Relaxed structures from a DFT study of Al on Si's site in Si3N4 (P63/m)

They can include metastable forms and reference structures, such as a clean host or a free molecule. Learned potentials proposed many of the starting structures, and made any amorphous part.

A periodic cell (AlN96Si71, charge -1), relaxed in r2SCAN:
168
Lattice="0 -13.173 0 11.4081 -6.5865 0 -3.8027 6.5865 11.6245" pbc="T T T"
N 8.621 -15.342 0.727
Si 5.394 -14.69 0.728
Si 10.029 -14.332 0.729
N 5.21 -12.967 0.725
N 1.369 -11.209 0.724
N 8.983 -11.201 0.734
Si -0.215 -10.503 0.727
Si 7.394 -10.491 0.735
N -0.003 -8.787 0.72
N 4.819 -8.768 0.724
N 7.603 -8.777 0.71
Si 1.588 -8.111 0.724
Si 9.195 -8.105 0.73
Si 6.217 -7.722 0.717
N 1.413 -6.384 0.724
N 9.025 -6.378 0.724
N 5.183 -4.572 0.709
Si 3.594 -3.903 0.723
N 1.027 -2.185 0.72
N 3.8 -2.186 0.727
Si 2.418 -1.153 0.725
N 6.21 -6.737 2.087
N 10.386 -17.585 2.18
Si 7.817 -15.838 2.183
N 6.232 -15.132 2.181
N 2.382 -13.384 2.179
N 10.016 -13.386 2.178
Si 5.185 -12.014 2.18
Si 2.21 -11.657 2.177
Si 9.824 -11.664 2.183
N 3.795 -10.991 2.16
N 6.595 -11.012 2.181
Si 4.009 -9.265 2.191
N 2.411 -8.57 2.171
N 10.058 -8.544 2.171
Si 1.391 -5.435 2.18
Si 8.975 -5.434 2.182
Si 6.019 -5.062 2.161
N 0.008 -4.397 2.178
N 2.793 -4.413 2.178
N 7.612 -4.372 2.181
Si 0.217 -2.679 2.176
N 8.623 -15.33 3.635
Si 5.394 -14.688 3.634
Si 10.035 -14.328 3.636
N 5.204 -12.966 3.633
N 8.989 -11.255 3.635
N 1.373 -11.208 3.631
Si -0.212 -10.503 3.632
Si 7.418 -10.501 3.634
N 0.001 -8.787 3.635
N 4.762 -8.802 3.633
N 7.684 -8.839 3.632
Si 1.597 -8.115 3.633
Si 9.206 -8.123 3.632
Al 6.24 -7.72 3.633
N 1.42 -6.386 3.633
N 9.015 -6.386 3.633
N 5.192 -4.608 3.634
Si 3.608 -3.918 3.633
N 1.027 -2.19 3.632
N 3.805 -2.197 3.632
Si 2.42 -1.162 3.63
Si 5.184 -12.015 5.087
Si 2.21 -11.658 5.085
N 3.795 -10.991 5.105
N 6.594 -11.011 5.086
Si 4.009 -9.265 5.076
N 2.411 -8.57 5.096
N -1.392 -6.8 5.095
Si 1.391 -5.435 5.087
Si 8.975 -5.433 5.083
Si -1.584 -5.077 5.088
Si 6.019 -5.062 5.107
N 0.008 -4.397 5.088
N 2.793 -4.413 5.089
N 7.612 -4.372 5.088
Si 0.217 -2.68 5.088
Si 7.817 -2.664 5.086
N -1.35 -1.958 5.094
N 6.233 -1.959 5.087
N 2.381 -0.211 5.081
N -1.022 2.175 5.085
N 6.21 -6.737 5.179
N 8.622 -15.341 6.543
N 5.21 -12.968 6.542
N 1.369 -11.208 6.537
N 8.982 -11.203 6.537
Si -0.214 -10.503 6.537
Si 7.393 -10.491 6.533
N 4.819 -8.768 6.543
Si 1.589 -8.111 6.543
Si 9.195 -8.105 6.534
Si -1.379 -7.745 6.545
Si 6.217 -7.722 6.549
N 1.412 -6.383 6.542
N 9.025 -6.378 6.542
Si 3.594 -3.903 6.544
N 1.026 -2.187 6.542
N 3.799 -2.187 6.536
Si 5.393 -1.517 6.54
Si 2.417 -1.154 6.534
N -0.003 -8.787 6.551
N 7.603 -8.777 6.554
N 5.184 -4.571 6.559
Si 5.183 -12.017 7.992
N 3.8 -10.979 7.998
N 6.587 -10.998 7.991
Si 4.015 -9.261 7.99
N 2.426 -8.559 7.997
N -1.409 -6.791 7.995
N 6.185 -6.789 8.02
Si 1.382 -5.431 7.993
Si -1.594 -5.066 7.99
Si 6.01 -5.065 7.999
N -0.002 -4.394 7.991
N 2.783 -4.41 7.996
N 7.605 -4.391 7.997
Si 0.208 -2.677 7.992
Si 7.813 -2.675 7.992
N -1.375 -1.971 7.991
N 6.231 -1.965 7.994
N 2.386 -0.204 7.983
Si -2.423 1.154 7.991
Si 2.209 1.521 7.988
N -1.022 2.179 7.993
Si 7.392 -10.496 9.443
N -0.002 -8.779 9.449
Si 1.592 -8.105 9.447
Si -1.383 -7.741 9.447
N 1.409 -6.38 9.446
N -2.431 -4.615 9.443
Si 3.591 -3.91 9.45
N 1.017 -2.181 9.442
N 3.8 -2.193 9.436
Si -2.212 -1.521 9.443
Si 5.392 -1.518 9.446
Si 2.415 -1.155 9.434
N -2.391 0.205 9.445
N 5.212 0.206 9.445
N 1.373 1.976 9.438
Si -0.211 2.677 9.443
N -2.785 4.411 9.444
N 4.819 -8.766 9.451
N 7.603 -8.78 9.45
Si 6.219 -7.741 9.456
N 5.177 -4.609 9.456
Si 5.182 -12.019 10.899
N 3.801 -10.979 10.899
N 6.584 -10.997 10.895
Si 4.011 -9.263 10.901
N 2.429 -8.552 10.899
N -1.415 -6.79 10.897
N 6.196 -6.791 10.907
Si 1.381 -5.429 10.9
Si -1.593 -5.065 10.896
Si 6.012 -5.066 10.905
N -0.002 -4.392 10.89
N 2.785 -4.412 10.902
N 7.605 -4.392 10.898
Si 0.212 -2.674 10.902
Si 7.814 -2.676 10.897
N -1.378 -1.974 10.894
N 6.231 -1.968 10.897
N 2.381 -0.203 10.87
Si -2.421 1.155 10.898
Si 2.206 1.521 10.893
N -1.021 2.179 10.896
